Relaxed structures from a DFT study of an adlayer of OH on Al/Ir-terminated IrAl(110)

They can include metastable forms and reference structures, such as a clean host or a free molecule. Learned potentials proposed many of the starting structures, and made any amorphous part.

A slab (Al32H8Ir32O8), relaxed in rev-vdW-DF2 with the first 32 atoms held:
80
Lattice="10.4141 0 0 -3.4714 9.8185 0 0 0 22.5" pbc="T T F"
Ir 0.868 1.227 6
Al 3.471 1.227 6
Ir 6.075 1.227 6
Al 8.678 1.227 6
Al 0 3.682 6
Ir 2.603 3.682 6
Al 5.207 3.682 6
Ir 7.81 3.682 6
Ir -0.868 6.136 6
Al 1.736 6.136 6
Ir 4.339 6.136 6
Al 6.943 6.136 6
Al -1.736 8.591 6
Ir 0.868 8.591 6
Al 3.471 8.591 6
Ir 6.075 8.591 6
Al 0 0 8.126
Ir 2.603 0 8.126
Al 5.207 0 8.126
Ir 7.81 0 8.126
Ir -0.868 2.455 8.126
Al 1.736 2.455 8.126
Ir 4.339 2.455 8.126
Al 6.943 2.455 8.126
Al -1.736 4.909 8.126
Ir 0.868 4.909 8.126
Al 3.471 4.909 8.126
Ir 6.075 4.909 8.126
Ir -2.603 7.364 8.126
Al 0 7.364 8.126
Ir 2.603 7.364 8.126
Al 5.207 7.364 8.126
Ir 0.86 1.247 10.216
Al 3.474 1.239 10.199
Ir 6.067 1.234 10.226
Al 8.695 1.218 10.238
Al -0.021 3.678 10.231
Ir 2.588 3.691 10.223
Al 5.196 3.69 10.233
Ir 7.771 3.707 10.246
Ir -0.879 6.149 10.232
Al 1.729 6.148 10.227
Ir 4.326 6.139 10.187
Al 6.928 6.135 10.218
Al -1.756 8.606 10.231
Al 3.464 8.605 10.242
Ir 6.059 8.592 10.203
Ir 0.851 8.6 10.269
Ir 2.471 0.117 12.184
Ir 7.668 0.145 12.217
Ir 4.189 2.535 12.179
Ir 9.352 2.561 12.206
Ir 0.723 4.994 12.2
Ir 5.874 5.059 12.235
Ir 2.625 7.352 12.239
Ir 7.674 7.463 12.183
Al 3.342 4.92 12.547
Al 5.178 7.552 12.536
Al 5.163 0.007 12.656
Al 1.583 2.44 12.661
Al 6.81 2.549 12.661
Al 8.613 5.004 12.686
Al -0.031 7.379 12.662
Al -3.057 9.534 13.667
O 0.36 8.906 13.827
O 5.488 1.593 13.885
O 2.027 3.978 13.863
O 7.262 4.144 13.883
O -1.398 6.633 13.877
O 5.509 9.091 13.941
O 0.215 1.615 13.951
H -1.782 7.198 14.603
H -0.214 9.118 14.603
H 5.003 1.875 14.688
H -0.188 2.027 14.741
H 1.596 4.319 14.672
H 6.885 4.483 14.72
H 4.97 9.259 14.737
O -2.235 8.946 15.181
H -2.589 9.106 16.069

A slab (Al32H8Ir32O8), relaxed in rev-vdW-DF2 with the first 32 atoms held:
80
Lattice="10.4141 0 0 -3.4714 9.8185 0 0 0 22.5" pbc="T T F"
Ir 0.868 1.227 6
Al 3.471 1.227 6
Ir 6.075 1.227 6
Al 8.678 1.227 6
Al 0 3.682 6
Ir 2.603 3.682 6
Al 5.207 3.682 6
Ir 7.81 3.682 6
Ir -0.868 6.136 6
Al 1.736 6.136 6
Ir 4.339 6.136 6
Al 6.943 6.136 6
Al -1.736 8.591 6
Ir 0.868 8.591 6
Al 3.471 8.591 6
Ir 6.075 8.591 6
Al 0 0 8.126
Ir 2.603 0 8.126
Al 5.207 0 8.126
Ir 7.81 0 8.126
Ir -0.868 2.455 8.126
Al 1.736 2.455 8.126
Ir 4.339 2.455 8.126
Al 6.943 2.455 8.126
Al -1.736 4.909 8.126
Ir 0.868 4.909 8.126
Al 3.471 4.909 8.126
Ir 6.075 4.909 8.126
Ir -2.603 7.364 8.126
Al 0 7.364 8.126
Ir 2.603 7.364 8.126
Al 5.207 7.364 8.126
Ir 0.87 1.238 10.24
Al 3.448 1.218 10.216
Al 8.675 1.236 10.224
Al -0.012 3.706 10.241
Ir 2.569 3.687 10.227
Al 5.171 3.696 10.224
Ir 7.789 3.691 10.233
Al 6.935 6.144 10.234
Ir -0.908 6.167 10.233
Ir 4.329 6.152 10.203
Ir 0.858 8.594 10.201
Al 3.467 8.594 10.224
Ir 6.085 8.599 10.186
Ir 6.064 1.248 10.261
Al 1.747 6.117 10.26
Al -1.75 8.595 10.259
Ir 2.505 0.059 12.229
Ir 4.174 2.545 12.189
Ir 9.404 2.565 12.208
Ir 5.903 4.974 12.186
Ir 0.647 5.07 12.228
Ir 2.433 7.496 12.21
Ir 4.393 9.787 12.219
Ir 7.594 7.457 12.264
Al -0.036 0.101 12.53
Al 5.188 0.056 12.451
Al 5.021 7.308 12.523
Al 1.707 2.598 12.648
Al -0.077 7.443 12.616
Al 6.905 2.436 12.652
Al 8.54 4.911 12.769
Al 3.835 4.624 13.673
O 5.578 1.449 13.754
O 0.415 1.68 13.829
O 7.003 3.877 13.88
O 1.976 4.197 13.934
O 3.661 6.532 13.922
O -0.2 8.639 14.039
O -1.981 6.28 14.051
H 5.187 1.71 14.614
H 6.294 3.999 14.581
H 7.657 6.208 14.638
H -1.004 8.511 14.578
H 0.019 1.953 14.68
H 3.32 6.99 14.714
H 1.482 4.406 14.75
O 4.637 4.094 15.207
H 4.499 4.533 16.06

A slab (Al32H8Ir32O8), relaxed in rev-vdW-DF2 with the first 32 atoms held:
80
Lattice="10.4141 0 0 -3.4714 9.8185 0 0 0 22.5" pbc="T T F"
Ir 0.868 1.227 6
Al 3.471 1.227 6
Ir 6.075 1.227 6
Al 8.678 1.227 6
Al 0 3.682 6
Ir 2.603 3.682 6
Al 5.207 3.682 6
Ir 7.81 3.682 6
Ir -0.868 6.136 6
Al 1.736 6.136 6
Ir 4.339 6.136 6
Al 6.943 6.136 6
Al -1.736 8.591 6
Ir 0.868 8.591 6
Al 3.471 8.591 6
Ir 6.075 8.591 6
Al 0 0 8.126
Ir 2.603 0 8.126
Al 5.207 0 8.126
Ir 7.81 0 8.126
Ir -0.868 2.455 8.126
Al 1.736 2.455 8.126
Ir 4.339 2.455 8.126
Al 6.943 2.455 8.126
Al -1.736 4.909 8.126
Ir 0.868 4.909 8.126
Al 3.471 4.909 8.126
Ir 6.075 4.909 8.126
Ir -2.603 7.364 8.126
Al 0 7.364 8.126
Ir 2.603 7.364 8.126
Al 5.207 7.364 8.126
Ir 0.86 1.247 10.216
Al 3.474 1.239 10.199
Ir 6.068 1.234 10.226
Al 8.695 1.218 10.238
Al -0.021 3.679 10.231
Ir 2.588 3.691 10.223
Al 5.196 3.69 10.233
Ir 7.771 3.707 10.246
Ir -0.879 6.149 10.232
Al 1.729 6.149 10.227
Ir 4.326 6.139 10.187
Al 6.928 6.134 10.218
Al -1.756 8.606 10.231
Al 3.464 8.605 10.242
Ir 6.059 8.592 10.203
Ir 0.851 8.6 10.269
Ir 2.471 0.116 12.184
Ir 7.669 0.144 12.217
Ir 4.189 2.534 12.179
Ir 9.352 2.561 12.206
Ir 0.724 4.994 12.2
Ir 5.874 5.059 12.235
Ir 2.624 7.352 12.238
Ir 7.674 7.463 12.183
Al 3.342 4.92 12.547
Al 5.177 7.551 12.536
Al 5.164 0.006 12.655
Al 1.583 2.44 12.661
Al 6.811 2.548 12.661
Al 8.613 5.004 12.687
Al -0.031 7.379 12.662
Al -3.056 9.534 13.668
O 0.36 8.905 13.828
O 5.489 1.591 13.884
O 2.027 3.977 13.862
O 7.261 4.144 13.882
O -1.399 6.629 13.877
O 5.511 9.091 13.943
O 0.217 1.615 13.951
H -1.785 7.194 14.602
H -0.215 9.114 14.605
H 5.005 1.871 14.688
H -0.182 2.026 14.743
H 1.597 4.316 14.673
H 6.886 4.48 14.721
H 4.973 9.261 14.74
O -2.234 8.949 15.182
H -2.594 9.097 16.07

A slab (Al32H10Ir32O10), relaxed in rev-vdW-DF2 with the first 32 atoms held:
84
Lattice="10.4141 0 0 -3.4714 9.8185 0 0 0 22.5" pbc="T T F"
Ir 0.868 1.227 6
Al 3.471 1.227 6
Ir 6.075 1.227 6
Al 8.678 1.227 6
Al 0 3.682 6
Ir 2.603 3.682 6
Al 5.207 3.682 6
Ir 7.81 3.682 6
Ir -0.868 6.136 6
Al 1.736 6.136 6
Ir 4.339 6.136 6
Al 6.943 6.136 6
Al -1.736 8.591 6
Ir 0.868 8.591 6
Al 3.471 8.591 6
Ir 6.075 8.591 6
Al 0 0 8.126
Ir 2.603 0 8.126
Al 5.207 0 8.126
Ir 7.81 0 8.126
Ir -0.868 2.455 8.126
Al 1.736 2.455 8.126
Ir 4.339 2.455 8.126
Al 6.943 2.455 8.126
Al -1.736 4.909 8.126
Ir 0.868 4.909 8.126
Al 3.471 4.909 8.126
Ir 6.075 4.909 8.126
Ir -2.603 7.364 8.126
Al 0 7.364 8.126
Ir 2.603 7.364 8.126
Al 5.207 7.364 8.126
Ir 0.873 1.232 10.21
Al 3.467 1.209 10.209
Ir 6.09 1.204 10.214
Al 0.005 3.682 10.226
Ir 2.63 3.673 10.233
Al 5.234 3.666 10.249
Ir 7.82 3.695 10.217
Ir -0.875 6.146 10.249
Al 1.737 6.126 10.223
Ir 4.346 6.109 10.201
Ir 0.876 8.574 10.227
Al 3.471 8.589 10.224
Ir 6.086 8.597 10.177
Al 8.668 1.238 10.264
Al 6.971 6.145 10.252
Al -1.756 8.603 10.253
Ir -0.716 2.338 12.204
Ir 4.486 2.317 12.183
Ir 1.017 4.8 12.192
Ir 6.186 4.818 12.229
Ir 2.751 7.24 12.184
Ir -0.71 9.711 12.184
Ir 4.553 9.686 12.216
Al 5.291 7.304 12.327
Ir -2.496 7.356 12.26
Al 1.811 2.384 12.647
Al 8.673 4.763 12.627
Al 0.096 7.289 12.577
Al 1.922 9.811 12.632
Al 3.527 4.843 12.801
Al 10.123 0.203 13.691
Al 6.568 2.68 13.652
O -0.439 5.733 13.78
O 1.413 8.237 13.811
O 6.784 0.797 13.938
O 1.518 0.885 13.887
O 3.182 3.23 13.872
O 8.387 3.132 13.966
O 4.851 5.471 13.983
O 7.28 8.352 14.197
H 7.426 0.533 14.648
H 8.861 2.578 14.645
H 3.795 2.995 14.616
H 2.046 0.68 14.684
H 5.185 4.825 14.665
H -0.151 5.467 14.676
H 6.649 7.77 14.655
H 1.806 7.981 14.671
O 9.286 0.824 15.198
O 5.699 3.163 15.18
H 9.638 0.582 16.068
H 6.085 2.998 16.054

A slab (Al32H10Ir32O10), relaxed in rev-vdW-DF2 with the first 32 atoms held:
84
Lattice="10.4141 0 0 -3.4714 9.8185 0 0 0 22.5" pbc="T T F"
Ir 0.868 1.227 6
Al 3.471 1.227 6
Ir 6.075 1.227 6
Al 8.678 1.227 6
Al 0 3.682 6
Ir 2.603 3.682 6
Al 5.207 3.682 6
Ir 7.81 3.682 6
Ir -0.868 6.136 6
Al 1.736 6.136 6
Ir 4.339 6.136 6
Al 6.943 6.136 6
Al -1.736 8.591 6
Ir 0.868 8.591 6
Al 3.471 8.591 6
Ir 6.075 8.591 6
Al 0 0 8.126
Ir 2.603 0 8.126
Al 5.207 0 8.126
Ir 7.81 0 8.126
Ir -0.868 2.455 8.126
Al 1.736 2.455 8.126
Ir 4.339 2.455 8.126
Al 6.943 2.455 8.126
Al -1.736 4.909 8.126
Ir 0.868 4.909 8.126
Al 3.471 4.909 8.126
Ir 6.075 4.909 8.126
Ir -2.603 7.364 8.126
Al 0 7.364 8.126
Ir 2.603 7.364 8.126
Al 5.207 7.364 8.126
Ir 0.846 1.235 10.231
Al 3.465 1.226 10.218
Ir 6.056 1.225 10.211
Al 8.656 1.243 10.237
Al 0.007 3.703 10.219
Ir 2.598 3.677 10.207
Ir 7.807 3.7 10.211
Ir -0.873 6.15 10.224
Al 1.76 6.12 10.241
Ir 4.342 6.143 10.207
Al 6.942 6.143 10.218
Al -1.744 8.597 10.222
Ir 0.854 8.592 10.224
Al 3.453 8.578 10.219
Ir 6.061 8.61 10.231
Al 5.218 3.674 10.26
Ir 2.459 0.109 12.187
Ir 7.655 0.089 12.186
Ir 4.177 2.571 12.204
Ir 9.41 2.572 12.186
Ir 0.725 5.034 12.193
Ir 5.911 5.023 12.203
Ir 2.439 7.457 12.193
Ir 7.66 7.464 12.187
Al 1.657 2.557 12.624
Al -0.115 7.446 12.603
Al 5.085 7.405 12.622
Al 10.337 0.056 12.695
Al 5.17 0.156 12.651
Al 8.518 4.893 12.651
Al 7.325 2.185 13.649
Al 3.831 4.656 13.659
O -1.425 6.452 13.836
O 0.385 9.011 13.837
O 0.261 1.594 13.868
O 1.992 4.149 13.934
O 3.699 6.559 13.934
O 5.529 9.047 13.869
O 5.494 1.743 13.969
O 7.13 4.058 13.968
H -0.383 1.778 14.604
H 5.142 9.597 14.603
H 5.015 2.27 14.659
H 1.471 4.322 14.743
H 6.471 4.331 14.659
H -1.863 6.707 14.674
H 3.363 6.995 14.743
H -0.002 9.338 14.675
O 8.174 1.586 15.154
O 4.608 4.106 15.214
H 7.838 1.819 16.034
H 4.263 4.356 16.084

A slab (Al32H10Ir32O10), relaxed in rev-vdW-DF2 with the first 32 atoms held:
84
Lattice="10.4141 0 0 -3.4714 9.8185 0 0 0 22.5" pbc="T T F"
Ir 0.868 1.227 6
Al 3.471 1.227 6
Ir 6.075 1.227 6
Al 8.678 1.227 6
Al 0 3.682 6
Ir 2.603 3.682 6
Al 5.207 3.682 6
Ir 7.81 3.682 6
Ir -0.868 6.136 6
Al 1.736 6.136 6
Ir 4.339 6.136 6
Al 6.943 6.136 6
Al -1.736 8.591 6
Ir 0.868 8.591 6
Al 3.471 8.591 6
Ir 6.075 8.591 6
Al 0 0 8.126
Ir 2.603 0 8.126
Al 5.207 0 8.126
Ir 7.81 0 8.126
Ir -0.868 2.455 8.126
Al 1.736 2.455 8.126
Ir 4.339 2.455 8.126
Al 6.943 2.455 8.126
Al -1.736 4.909 8.126
Ir 0.868 4.909 8.126
Al 3.471 4.909 8.126
Ir 6.075 4.909 8.126
Ir -2.603 7.364 8.126
Al 0 7.364 8.126
Ir 2.603 7.364 8.126
Al 5.207 7.364 8.126
Ir 0.86 1.236 10.199
Al 3.477 1.227 10.198
Ir 2.591 3.69 10.191
Al 5.186 3.685 10.233
Ir 7.803 3.681 10.226
Ir 4.331 6.145 10.199
Al 6.948 6.136 10.198
Al -1.757 8.595 10.234
Ir 0.86 8.59 10.226
Ir 6.062 8.599 10.191
Ir 6.07 1.234 10.252
Al 8.696 1.218 10.254
Al -0.004 3.704 10.26
Ir -0.873 6.143 10.252
Al 1.753 6.127 10.254
Al 3.468 8.613 10.26
Ir 2.466 0.092 12.159
Ir 7.741 0.121 12.249
Ir 4.136 2.578 12.194
Ir 9.388 2.569 12.213
Ir 0.798 5.031 12.249
Ir 5.936 5 12.159
Ir 2.445 7.48 12.213
Ir 7.607 7.488 12.194
Al 1.62 2.489 12.455
Al 5.091 7.396 12.455
Al 5.146 0.071 12.678
Al 6.846 2.531 12.661
Al 8.618 4.98 12.678
Al -0.097 7.441 12.661
Al 3.848 4.702 13.671
Al -3.094 9.611 13.671
O 5.532 1.675 13.851
O 0.432 1.776 13.872
O 7.205 4.072 13.851
O -1.412 6.585 13.851
O 3.903 6.686 13.871
O 0.26 8.981 13.851
O 2.053 4.623 14.127
O 5.524 9.532 14.129
H 5.132 2.193 14.596
H 6.58 4.276 14.599
H -1.812 7.103 14.596
H -0.365 9.185 14.599
H 8.656 0.435 14.69
H 0.282 2.292 14.688
H 1.715 5.343 14.691
H 3.757 7.203 14.688
O 4.748 4.125 15.148
O -2.194 9.032 15.147
H 4.368 4.241 16.032
H -2.573 9.149 16.032

A slab (Al32H10Ir32O10), relaxed in rev-vdW-DF2 with the first 32 atoms held:
84
Lattice="10.4141 0 0 -3.4714 9.8185 0 0 0 22.5" pbc="T T F"
Ir 0.868 1.227 6
Al 3.471 1.227 6
Ir 6.075 1.227 6
Al 8.678 1.227 6
Al 0 3.682 6
Ir 2.603 3.682 6
Al 5.207 3.682 6
Ir 7.81 3.682 6
Ir -0.868 6.136 6
Al 1.736 6.136 6
Ir 4.339 6.136 6
Al 6.943 6.136 6
Al -1.736 8.591 6
Ir 0.868 8.591 6
Al 3.471 8.591 6
Ir 6.075 8.591 6
Al 0 0 8.126
Ir 2.603 0 8.126
Al 5.207 0 8.126
Ir 7.81 0 8.126
Ir -0.868 2.455 8.126
Al 1.736 2.455 8.126
Ir 4.339 2.455 8.126
Al 6.943 2.455 8.126
Al -1.736 4.909 8.126
Ir 0.868 4.909 8.126
Al 3.471 4.909 8.126
Ir 6.075 4.909 8.126
Ir -2.603 7.364 8.126
Al 0 7.364 8.126
Ir 2.603 7.364 8.126
Al 5.207 7.364 8.126
Ir 0.856 1.236 10.191
Al 3.473 1.222 10.199
Ir 6.073 1.235 10.226
Ir 2.593 3.687 10.199
Al 5.197 3.701 10.234
Ir -0.87 6.144 10.226
Ir 4.327 6.146 10.19
Al 6.945 6.131 10.198
Al -1.746 8.61 10.234
Ir 6.064 8.596 10.199
Al 8.694 1.214 10.254
Al -0.022 3.678 10.26
Ir 7.803 3.684 10.252
Al 1.751 6.124 10.253
Ir 0.859 8.594 10.252
Al 3.449 8.588 10.259
Ir 2.419 0.15 12.195
Ir 7.647 0.11 12.212
Ir 9.409 2.479 12.249
Ir 4.207 2.555 12.159
Ir 0.709 5.021 12.212
Ir 5.891 5.059 12.194
Ir 2.466 7.39 12.248
Ir 7.679 7.463 12.159
Al 1.666 2.553 12.455
Al 5.137 7.461 12.454
Al 5.119 0.034 12.678
Al 6.838 2.519 12.66
Al 8.592 4.942 12.676
Al -0.105 7.43 12.661
Al 3.793 4.622 13.67
Al -3.152 9.529 13.67
O 7.206 4.043 13.85
O 5.504 1.669 13.851
O 1.942 3.911 13.873
O -1.437 6.578 13.851
O 5.408 8.816 13.869
O 0.265 8.954 13.852
O -0.211 1.428 14.127
O 3.269 6.342 14.129
H 5.103 2.189 14.6
H 6.583 4.247 14.594
H -1.839 7.097 14.599
H -0.353 9.161 14.598
H 9.407 1.5 14.684
H 1.406 3.883 14.691
H 2.475 6.422 14.689
H 4.873 8.776 14.686
O 4.641 3.968 15.146
O -2.312 8.875 15.149
H 4.403 4.288 16.03
H -2.547 9.197 16.033

A slab (Al32H12Ir32O12), relaxed in rev-vdW-DF2 with the first 32 atoms held:
88
Lattice="10.4141 0 0 -3.4714 9.8185 0 0 0 22.5" pbc="T T F"
Ir 0.868 1.227 6
Al 3.471 1.227 6
Ir 6.075 1.227 6
Al 8.678 1.227 6
Al 0 3.682 6
Ir 2.603 3.682 6
Al 5.207 3.682 6
Ir 7.81 3.682 6
Ir -0.868 6.136 6
Al 1.736 6.136 6
Ir 4.339 6.136 6
Al 6.943 6.136 6
Al -1.736 8.591 6
Ir 0.868 8.591 6
Al 3.471 8.591 6
Ir 6.075 8.591 6
Al 0 0 8.126
Ir 2.603 0 8.126
Al 5.207 0 8.126
Ir 7.81 0 8.126
Ir -0.868 2.455 8.126
Al 1.736 2.455 8.126
Ir 4.339 2.455 8.126
Al 6.943 2.455 8.126
Al -1.736 4.909 8.126
Ir 0.868 4.909 8.126
Al 3.471 4.909 8.126
Ir 6.075 4.909 8.126
Ir -2.603 7.364 8.126
Al 0 7.364 8.126
Ir 2.603 7.364 8.126
Al 5.207 7.364 8.126
Ir 0.868 1.233 10.205
Al 3.48 1.238 10.24
Ir 6.069 1.226 10.205
Al -0.007 3.671 10.24
Ir 2.608 3.694 10.196
Ir 7.801 3.674 10.196
Ir -0.874 6.135 10.205
Ir 4.339 6.143 10.205
Al 6.951 6.147 10.24
Ir 0.858 8.583 10.196
Al 3.464 8.58 10.24
Ir 6.079 8.603 10.196
Al 8.676 1.236 10.266
Al 5.198 3.682 10.266
Al 1.733 6.145 10.266
Al -1.745 8.591 10.266
Ir -0.813 2.375 12.231
Ir 4.432 2.43 12.231
Ir 1.058 4.794 12.209
Ir 6.247 4.768 12.209
Ir -2.51 7.339 12.231
Ir 2.658 7.285 12.231
Ir -0.696 9.678 12.209
Ir 4.529 9.703 12.208
Al 5.304 0.024 12.457
Al 1.746 2.355 12.457
Al -1.638 4.932 12.458
Al 5.217 7.264 12.457
Al 10.046 0.137 13.706
Al 6.693 2.756 13.706
Al 3.104 5.044 13.707
Al -0.25 7.666 13.706
O 6.584 0.79 13.789
O 1.449 0.893 13.79
O -0.358 5.701 13.79
O 4.92 5.802 13.79
O 8.477 2.935 14.067
O 3.532 3.304 14.069
O 1.534 7.844 14.068
O 7.001 8.214 14.066
H 6.84 0.341 14.621
H 1.959 0.796 14.62
H -0.097 5.254 14.621
H 5.43 5.706 14.621
H 8.855 2.272 14.724
H 4.283 3.169 14.725
H 1.911 7.181 14.724
H -2.663 8.079 14.723
O 9.38 0.776 15.257
O 5.869 3.172 15.258
O 2.436 5.684 15.257
O -1.075 8.083 15.257
H 9.828 0.606 16.099
H 6.182 2.811 16.1
H 2.879 5.509 16.1
H -0.762 7.723 16.1

A slab (Al32H12Ir32O12), relaxed in rev-vdW-DF2 with the first 32 atoms held:
88
Lattice="10.4141 0 0 -3.4714 9.8185 0 0 0 22.5" pbc="T T F"
Ir 0.868 1.227 6
Al 3.471 1.227 6
Ir 6.075 1.227 6
Al 8.678 1.227 6
Al 0 3.682 6
Ir 2.603 3.682 6
Al 5.207 3.682 6
Ir 7.81 3.682 6
Ir -0.868 6.136 6
Al 1.736 6.136 6
Ir 4.339 6.136 6
Al 6.943 6.136 6
Al -1.736 8.591 6
Ir 0.868 8.591 6
Al 3.471 8.591 6
Ir 6.075 8.591 6
Al 0 0 8.126
Ir 2.603 0 8.126
Al 5.207 0 8.126
Ir 7.81 0 8.126
Ir -0.868 2.455 8.126
Al 1.736 2.455 8.126
Ir 4.339 2.455 8.126
Al 6.943 2.455 8.126
Al -1.736 4.909 8.126
Ir 0.868 4.909 8.126
Al 3.471 4.909 8.126
Ir 6.075 4.909 8.126
Ir -2.603 7.364 8.126
Al 0 7.364 8.126
Ir 2.603 7.364 8.126
Al 5.207 7.364 8.126
Ir 0.862 1.24 10.207
Al 3.488 1.241 10.246
Ir 6.069 1.23 10.25
Al 8.694 1.229 10.249
Ir 2.604 3.672 10.193
Ir 7.798 3.687 10.244
Ir -0.851 6.129 10.208
Al 1.735 6.129 10.245
Ir 4.383 6.097 10.222
Al 6.963 6.143 10.222
Al -1.728 8.619 10.204
Ir 0.876 8.595 10.204
Al 3.465 8.562 10.192
Ir 6.077 8.592 10.189
Al -0.01 3.679 10.253
Al 5.184 3.679 10.286
Ir -2.437 7.385 12.138
Ir -0.822 2.372 12.246
Ir 1.129 4.769 12.224
Ir 6.221 4.896 12.219
Ir 2.753 7.221 12.168
Ir -0.752 9.709 12.192
Ir 4.463 9.658 12.158
Ir 4.409 2.416 12.265
Al 1.712 2.31 12.496
Al 6.917 2.253 12.599
Al -1.442 5.081 12.592
Al 5.323 7.355 12.559
Al 1.694 9.617 12.613
Al 10.022 0.182 13.627
Al 3.203 5.154 13.711
Al -0.333 7.682 13.682
O 6.429 0.607 13.755
O 1.411 0.801 13.887
O 7.635 4.981 13.887
O -0.1 5.818 13.891
O 5.001 5.928 13.874
O 1.485 8.057 13.932
O 6.87 8.187 13.906
O 8.141 2.612 13.957
O 3.708 3.441 14.166
H 7.765 4.056 14.267
H 6.813 0.289 14.598
H 1.931 0.439 14.641
H 8.458 1.884 14.584
H 0.48 5.513 14.631
H 5.669 5.799 14.586
H 1.962 7.511 14.62
H 7.542 7.982 14.619
H 4.468 3.321 14.762
O 9.209 0.609 15.196
O 2.389 5.832 15.195
O -1.168 8.174 15.21
H 9.738 0.827 15.978
H 2.709 5.594 16.079
H -0.918 7.776 16.057

A slab (Al32H12Ir32O12), relaxed in rev-vdW-DF2 with the first 32 atoms held:
88
Lattice="10.4141 0 0 -3.4714 9.8185 0 0 0 22.5" pbc="T T F"
Ir 0.868 1.227 6
Al 3.471 1.227 6
Ir 6.075 1.227 6
Al 8.678 1.227 6
Al 0 3.682 6
Ir 2.603 3.682 6
Al 5.207 3.682 6
Ir 7.81 3.682 6
Ir -0.868 6.136 6
Al 1.736 6.136 6
Ir 4.339 6.136 6
Al 6.943 6.136 6
Al -1.736 8.591 6
Ir 0.868 8.591 6
Al 3.471 8.591 6
Ir 6.075 8.591 6
Al 0 0 8.126
Ir 2.603 0 8.126
Al 5.207 0 8.126
Ir 7.81 0 8.126
Ir -0.868 2.455 8.126
Al 1.736 2.455 8.126
Ir 4.339 2.455 8.126
Al 6.943 2.455 8.126
Al -1.736 4.909 8.126
Ir 0.868 4.909 8.126
Al 3.471 4.909 8.126
Ir 6.075 4.909 8.126
Ir -2.603 7.364 8.126
Al 0 7.364 8.126
Ir 2.603 7.364 8.126
Al 5.207 7.364 8.126
Ir 0.861 1.244 10.206
Al 3.469 1.222 10.177
Ir 6.055 1.229 10.23
Al 8.683 1.21 10.202
Al -0.045 3.682 10.249
Ir 2.585 3.679 10.212
Ir 7.749 3.69 10.226
Ir -0.846 6.14 10.2
Al 1.777 6.117 10.23
Ir 4.367 6.149 10.221
Al 6.974 6.122 10.21
Al -1.732 8.611 10.21
Ir 0.889 8.577 10.246
Ir 6.081 8.595 10.2
Al 5.175 3.71 10.271
Al 3.465 8.589 10.282
Ir 7.732 7.472 12.123
Ir 2.494 0.1 12.161
Ir 7.697 0.169 12.202
Ir 4.162 2.521 12.171
Ir 9.344 2.515 12.182
Ir 0.717 4.994 12.185
Ir 6.025 5.042 12.21
Ir 2.497 7.324 12.25
Al 5.203 7.636 12.531
Al 5.177 0.007 12.627
Al 1.571 2.421 12.618
Al 6.817 2.589 12.627
Al -0.128 7.35 12.608
Al -1.386 4.651 13.62
Al -3.02 9.554 13.639
Al 3.53 4.327 13.707
O 5.532 1.639 13.813
O 0.35 8.873 13.794
O 0.198 1.592 13.88
O 7.224 4.083 13.934
O 5.52 6.428 13.877
O -1.501 6.55 13.9
O 5.546 9.185 13.863
O 1.762 3.776 13.983
O 3.047 6.098 14.08
H 4.7 6.292 14.406
H 2.171 6.116 14.505
H -0.145 2.109 14.646
H 5.118 2.13 14.574
H -1.864 7.115 14.634
H -0.221 9.105 14.568
H 1.023 3.937 14.652
H 6.586 4.296 14.658
H 5.083 9.211 14.72
O 4.51 3.851 15.161
O -0.572 4.049 15.158
O -2.238 8.931 15.153
H -0.847 4.354 16.036
H -2.54 9.184 16.038
H 4.16 4.004 16.053

A slab (Al32H14Ir32O14), relaxed in rev-vdW-DF2 with the first 32 atoms held:
92
Lattice="10.4141 0 0 -3.4714 9.8185 0 0 0 22.5" pbc="T T F"
Ir 0.868 1.227 6
Al 3.471 1.227 6
Ir 6.075 1.227 6
Al 8.678 1.227 6
Al 0 3.682 6
Ir 2.603 3.682 6
Al 5.207 3.682 6
Ir 7.81 3.682 6
Ir -0.868 6.136 6
Al 1.736 6.136 6
Ir 4.339 6.136 6
Al 6.943 6.136 6
Al -1.736 8.591 6
Ir 0.868 8.591 6
Al 3.471 8.591 6
Ir 6.075 8.591 6
Al 0 0 8.126
Ir 2.603 0 8.126
Al 5.207 0 8.126
Ir 7.81 0 8.126
Ir -0.868 2.455 8.126
Al 1.736 2.455 8.126
Ir 4.339 2.455 8.126
Al 6.943 2.455 8.126
Al -1.736 4.909 8.126
Ir 0.868 4.909 8.126
Al 3.471 4.909 8.126
Ir 6.075 4.909 8.126
Ir -2.603 7.364 8.126
Al 0 7.364 8.126
Ir 2.603 7.364 8.126
Al 5.207 7.364 8.126
Ir 0.793 1.237 10.226
Ir 6 1.237 10.226
Al 0.041 3.667 10.239
Ir 2.647 3.683 10.201
Al 5.248 3.668 10.239
Ir 7.855 3.683 10.201
Ir -0.832 6.116 10.213
Ir 4.375 6.116 10.213
Al -1.726 8.578 10.159
Ir 0.859 8.598 10.204
Al 3.481 8.578 10.159
Ir 6.066 8.598 10.203
Al 3.401 1.234 10.275
Al 8.607 1.234 10.274
Al 1.738 6.154 10.27
Al 6.945 6.153 10.27
Ir 2.365 0.021 12.168
Ir 7.571 0.022 12.169
Ir 4.239 2.532 12.208
Ir 9.447 2.53 12.208
Ir 0.894 4.887 12.211
Ir 6.101 4.888 12.211
Ir -2.649 7.518 12.158
Ir 2.557 7.518 12.159
Al -1.637 5.154 12.582
Al 3.571 5.155 12.585
Al 1.498 9.794 12.576
Al 6.705 9.793 12.574
Al 1.789 1.889 13.681
Al 6.995 1.89 13.682
Al 0.505 7.047 13.654
Al 5.712 7.045 13.654
O -1.356 6.663 13.834
O 3.851 6.664 13.836
O 0.201 8.908 13.791
O 5.409 8.907 13.789
O 0.026 1.284 13.961
O 5.233 1.285 13.963
O 3.809 3.922 13.953
O 9.017 3.922 13.95
O 1.306 3.635 14.093
O 6.513 3.635 14.094
H 0.363 3.689 14.388
H 5.569 3.69 14.388
H 2.977 3.832 14.475
H 8.183 3.832 14.472
H 4.493 1.432 14.626
H 9.7 1.431 14.625
H -1.994 6.753 14.596
H 3.212 6.754 14.598
H -0.112 9.393 14.597
H 5.097 9.391 14.596
O 2.786 1.357 15.12
O 7.995 1.357 15.119
O 1.342 6.761 15.207
O 6.552 6.762 15.206
H 1.253 5.871 15.582
H 6.46 5.873 15.584
H 2.495 1.544 16.026
H 7.707 1.546 16.026
